Relaxed point defects in PdPt3P3As5 (R3)

Each is one defect in a periodic cell, named by the atoms that it adds and removes. Nearby atoms may have rearranged, and its site needn't be the most stable one. Unless it was free, the lattice is the bulk crystal's, which may come from another functional.

As in place of one Pd atom (As21P12Pd3Pt12, charge +3), loosely relaxed in r2SCAN:
48
Lattice="0 0 -10.1541 0 -9.6876 -3.3847 -8.3897 4.8438 -3.3847" pbc="T T T"
P -5.337 -4.171 -14.84
As -4.204 -7.258 -14.032
Pt -2.07 -6.119 -13.508
Pt -6.246 -5.983 -13.518
Pt -6.252 1.114 -13.533
As -3.246 -4.3 -12.243
As -6.309 -2.318 -12.245
As -7.385 2.856 -12.164
P -2.101 -7.366 -11.451
P -5.139 -5.397 -11.469
P -6.263 -0.129 -11.471
As 0 -4.862 -10.643
Pd -8.387 0.022 -10.251
Pd -4.199 -7.258 -10.248
Pt -4.278 0.006 -10.156
Pt -0.087 -7.265 -10.135
Pt -6.255 -3.716 -10.149
Pt -2.053 -3.569 -10.134
As -0.004 -9.684 -9.645
As -4.194 -2.429 -9.649
As -3.047 -5.512 -8.858
As -7.226 1.776 -8.86
As -7.396 -1.921 -8.844
As -2.205 0.134 -8.809
P -6.182 -5.01 -8.152
P -1.153 -6.607 -8.088
P -0.99 -2.907 -8.098
P -5.329 0.67 -8.09
As -4.195 -2.429 -7.259
Pt -2.047 -8.412 -6.765
Pt -4.28 -4.849 -6.751
Pt -6.234 -1.141 -6.762
Pt -2.066 -1.285 -6.736
As -2.131 -4.715 -5.475
As -3.246 0.542 -5.473
As -6.305 2.497 -5.487
As -7.187 -3.004 -5.419
P -1.013 -7.674 -4.781
P -2.096 -2.526 -4.683
P -5.135 -0.556 -4.692
As -0.001 -0.01 -3.883
Pd -4.195 -2.414 -3.468
As -8.355 4.817 -3.483
Pt -0.081 -2.433 -3.39
As 0 -4.844 -2.875
As -4.195 2.413 -2.881
As -3.046 -0.656 -2.103
P -1.196 -1.845 -1.379

As in place of one Pd atom (As21P12Pd3Pt12, charge -1), loosely relaxed in r2SCAN:
48
Lattice="0 0 -10.1541 0 -9.6876 -3.3847 -8.3897 4.8438 -3.3847" pbc="T T T"
As -4.197 -7.262 -14.038
As -8.386 0 -14.037
Pt -2.073 -6.094 -13.531
Pt -6.241 -5.987 -13.539
Pt -6.24 1.105 -13.518
As -6.304 -2.309 -12.252
As -7.348 2.932 -12.259
As -3.264 -4.297 -12.247
P -2.103 -7.384 -11.48
P -5.154 -5.395 -11.478
P -6.296 -0.131 -11.477
Pd -4.196 -7.251 -10.254
Pt -6.244 -3.716 -10.153
Pt -2.068 -3.572 -10.153
Pt -0.069 -7.246 -10.146
Pt -4.307 0.013 -10.132
As -0.002 -9.672 -9.667
As -4.201 -2.413 -9.654
As -3.028 -5.501 -8.874
As -7.445 -1.888 -8.856
As -7.228 1.785 -8.878
As -2.194 0.118 -8.837
P -1.153 -6.614 -8.087
P -6.188 -4.978 -8.134
P -0.929 -2.944 -8.106
P -5.347 0.677 -8.088
As -4.186 -2.422 -7.265
As -8.384 4.837 -7.275
Pd -0.004 -4.841 -6.863
Pt -2.058 -8.405 -6.776
Pt -4.234 -4.842 -6.787
Pt -6.225 -1.122 -6.765
Pt -2.068 -1.265 -6.749
As -4.189 -7.267 -6.268
As -2.106 -4.71 -5.472
As -7.19 -2.993 -5.458
As -3.236 0.554 -5.484
As -6.299 2.529 -5.476
P -1.031 -7.761 -4.72
P -5.352 -4.165 -4.722
P -2.095 -2.534 -4.703
P -5.119 -0.55 -4.71
As -0.001 -9.68 -3.51
Pd -4.199 -2.422 -3.483
Pt -0.08 -2.429 -3.401
As 0 -4.835 -2.889
As -3.043 -0.664 -2.095
P -1.211 -1.836 -1.375

As in place of one Pd atom (As21P12Pd3Pt12, charge +2, atomic moments summing to 0.6 μB), loosely relaxed in r2SCAN:
48
Lattice="0 0 -10.1541 0 -9.6876 -3.3847 -8.3897 4.8438 -3.3847" pbc="T T T"
P -5.343 -4.176 -14.842
As -8.388 -0.013 -14.03
Pt -2.067 -6.12 -13.511
Pt -6.246 -5.99 -13.518
Pt -6.249 1.12 -13.525
As -3.252 -4.3 -12.248
As -6.306 -2.315 -12.242
As -7.39 2.882 -12.187
P -2.1 -7.376 -11.456
P -5.145 -5.397 -11.47
P -6.275 -0.129 -11.471
As -4.199 2.421 -10.647
Pd -4.202 -7.259 -10.247
Pt -4.278 0.005 -10.152
Pt -0.081 -7.26 -10.134
Pt -6.25 -3.715 -10.148
Pt -2.06 -3.573 -10.145
As -0.003 -9.682 -9.644
As -4.194 -2.422 -9.647
As -3.045 -5.506 -8.863
As -7.413 -1.9 -8.853
As -7.228 1.767 -8.86
As -2.197 0.121 -8.798
P -1.153 -6.606 -8.087
P -6.191 -4.993 -8.147
P -0.974 -2.938 -8.091
P -5.335 0.662 -8.086
As -4.191 -2.427 -7.257
As -8.385 4.833 -7.268
Pd -0.002 -4.833 -6.863
Pt -2.049 -8.41 -6.775
Pt -4.272 -4.845 -6.751
Pt -6.232 -1.14 -6.759
Pt -2.066 -1.279 -6.732
As -8.389 0.003 -6.261
As -2.12 -4.719 -5.465
As -3.246 0.547 -5.476
As -6.303 2.508 -5.479
As -7.186 -3.002 -5.423
P -1.002 -7.719 -4.758
P -2.095 -2.535 -4.689
P -5.136 -0.553 -4.693
Pd -4.198 -2.419 -3.472
As -8.375 4.833 -3.491
Pt -0.074 -2.431 -3.39
As -4.19 2.418 -2.879
As -3.043 -0.654 -2.106
P -1.204 -1.84 -1.378

As in place of one Pt atom (As21P12Pd4Pt11, charge +1), loosely relaxed in r2SCAN:
48
Lattice="0 0 -10.1541 0 -9.6876 -3.3847 -8.3897 4.8438 -3.3847" pbc="T T T"
P -5.345 -4.201 -14.841
As -8.315 -0.053 -14.042
Pt -2.064 -6.135 -13.528
Pt -6.247 -5.99 -13.531
Pt -6.246 1.146 -13.52
As -8.385 -4.84 -13.035
As -3.285 -4.318 -12.329
As -6.312 -2.314 -12.242
As -7.434 2.973 -12.247
P -2.095 -7.385 -11.47
P -5.141 -5.393 -11.482
P -6.286 -0.113 -11.461
As -4.197 2.418 -10.643
Pt -0.075 -7.278 -10.161
Pd -8.382 0.002 -10.235
Pt -6.256 -3.72 -10.137
As -2.038 -3.558 -10.136
Pt -4.274 0.017 -10.13
As -4.265 -2.373 -9.636
As -7.432 -1.882 -8.857
As -2.114 0.114 -8.853
As -7.234 1.779 -8.87
As -3.095 -5.547 -8.841
P -1.156 -6.605 -8.098
P -6.289 -4.959 -8.081
P -5.354 0.649 -8.083
P -0.886 -2.942 -7.993
As -4.19 -2.431 -7.267
As -8.388 4.835 -7.279
Pd -8.385 -4.816 -6.859
Pd -4.21 2.404 -6.859
Pt -2.052 -8.413 -6.761
Pt -4.272 -4.85 -6.75
Pt -6.245 -1.145 -6.763
Pt -2.059 -1.275 -6.74
As -4.192 -7.265 -6.245
As -2.113 -4.739 -5.468
As -7.222 -3.068 -5.48
As -3.251 0.532 -5.475
As -6.304 2.529 -5.474
P -0.943 -7.804 -4.7
P -2.098 -2.532 -4.7
P -5.153 -0.545 -4.709
Pd -4.222 -2.418 -3.48
Pt -0.075 -2.418 -3.385
As -0.004 -4.842 -2.872
As -3.049 -0.661 -2.083
P -1.089 -1.705 -1.349

As in place of one Pt atom (As21P12Pd4Pt11, charge +3), loosely relaxed in r2SCAN:
48
Lattice="0 0 -10.1541 0 -9.6876 -3.3847 -8.3897 4.8438 -3.3847" pbc="T T T"
P -5.353 -4.174 -14.835
As -4.2 -7.24 -14.008
As -8.305 -0.037 -14.046
Pt -2.069 -6.127 -13.516
Pt -6.245 -5.971 -13.516
Pt -6.253 1.162 -13.512
As -8.387 -4.836 -13.036
As -3.27 -4.316 -12.317
As -6.306 -2.3 -12.257
As -3.078 -0.676 -12.22
As -7.427 2.991 -12.231
P -2.105 -7.378 -11.459
P -5.152 -5.378 -11.471
P -6.288 -0.097 -11.453
As -8.38 -4.836 -10.66
As -2.004 -3.482 -10.161
Pt -0.084 -7.267 -10.149
Pt -6.253 -3.718 -10.133
Pt -4.274 0.036 -10.145
As -4.273 -2.38 -9.622
As -7.431 -1.879 -8.852
As -7.229 1.798 -8.859
As -3.124 -5.638 -8.753
As -2.118 0.123 -8.846
P -1.113 -6.562 -8.114
P -5.352 0.665 -8.079
P -6.306 -4.948 -8.049
P -0.889 -2.921 -7.982
As -4.194 -2.408 -7.245
Pd 0 -4.827 -6.853
Pd -4.209 2.416 -6.853
Pt -6.246 -1.134 -6.761
Pt -2.046 -8.407 -6.738
Pt -4.288 -4.826 -6.733
Pt -2.064 -1.271 -6.739
As -2.117 -4.724 -5.458
As -7.229 -3.048 -5.479
As -3.239 0.538 -5.464
As -6.305 2.546 -5.471
P -0.946 -7.794 -4.684
P -2.087 -2.523 -4.696
P -5.163 -0.508 -4.707
Pd -0.004 -9.651 -3.453
Pd -4.203 -2.397 -3.473
Pt -0.074 -2.414 -3.381
As -0.006 -4.835 -2.877
As -4.208 2.428 -2.852
P -1.091 -1.653 -1.377

P in place of one Pd atom (As20P13Pd3Pt12, charge +1), relaxed in r2SCAN:
48
Lattice="0 0 -10.1541 0 -9.6876 -3.3847 -8.3897 4.8438 -3.3847" pbc="T T T"
P -5.36 -4.175 -14.851
Pt -2.059 -6.137 -13.511
Pt -6.245 -5.988 -13.521
Pt -6.258 1.13 -13.523
As -3.244 -4.303 -12.249
As -6.306 -2.311 -12.243
As -7.4 2.961 -12.245
P -2.098 -7.4 -11.463
P -5.143 -5.399 -11.469
P -6.285 -0.124 -11.474
As -0.001 -4.854 -10.646
As -4.197 2.414 -10.646
Pd -4.2 -7.257 -10.241
Pt -0.08 -7.261 -10.141
Pt -6.254 -3.719 -10.149
Pt -2.056 -3.562 -10.147
Pt -4.279 0.001 -10.146
As -0.003 -9.682 -9.649
As -4.199 -2.423 -9.646
As -3.044 -5.495 -8.861
As -7.426 -1.899 -8.851
As -7.229 1.768 -8.861
As -2.15 0.099 -8.83
P -1.152 -6.607 -8.087
P -6.26 -4.962 -8.115
P -0.942 -2.945 -8.092
P -5.337 0.661 -8.08
As -4.188 -2.429 -7.257
As -8.383 4.829 -7.273
Pd -0.005 -4.839 -6.856
Pt -2.046 -8.414 -6.774
Pt -4.282 -4.847 -6.75
Pt -6.229 -1.141 -6.755
Pt -2.064 -1.275 -6.738
As -8.388 0.003 -6.262
As -2.119 -4.731 -5.46
As -7.212 -3.03 -5.461
As -3.243 0.548 -5.476
As -6.308 2.535 -5.469
P -0.966 -7.816 -4.704
P -2.094 -2.545 -4.695
P -5.138 -0.554 -4.69
P -0.001 -9.677 -3.506
Pd -4.2 -2.423 -3.471
Pt -0.07 -2.428 -3.383
As -4.189 2.418 -2.877
As -3.032 -0.655 -2.098
P -1.178 -1.788 -1.341
